Relaxed surfaces of SiCu3Be8 (P3m1)

Miller indices refer to the conventional cell with roughly a = 4.2 Å, c = 6.9 Å. A slab's termination, or an adsorbate's site, needn't be the most stable one. Unless it was free, the lattice is the bulk crystal's, which may come from another functional.

A (0001) slab (16 Be, 6 Cu and 2 Si atoms), relaxed in r2SCAN with the first 8 atoms held:
24
Lattice="4.2263 0 0 -2.1131 3.66 0 0 0 26.7213" pbc="T T F"
Cu 2.113 1.22 11.914
Be 0 0 12.293
Si 0 2.44 12.663
Be 1.054 0.608 14.058
Be 3.173 0.608 14.058
Be 2.113 2.443 14.058
Cu 0 2.44 15.388
Be 0 0 15.784
Be 1.091 0.63 7.115
Be 3.135 0.63 7.115
Be 2.113 2.4 7.115
Cu 0 2.44 8.406
Be 0 0 8.756
Cu 2.113 1.22 9.32
Be 0 1.223 10.532
Be -1.054 3.049 10.532
Be 1.054 3.049 10.532
Cu 2.113 1.22 16.188
Be 0 1.223 17.527
Be -1.054 3.049 17.527
Be 1.054 3.049 17.527
Cu 2.113 1.22 18.798
Be 0 0 19.386
Si 0 2.44 19.539
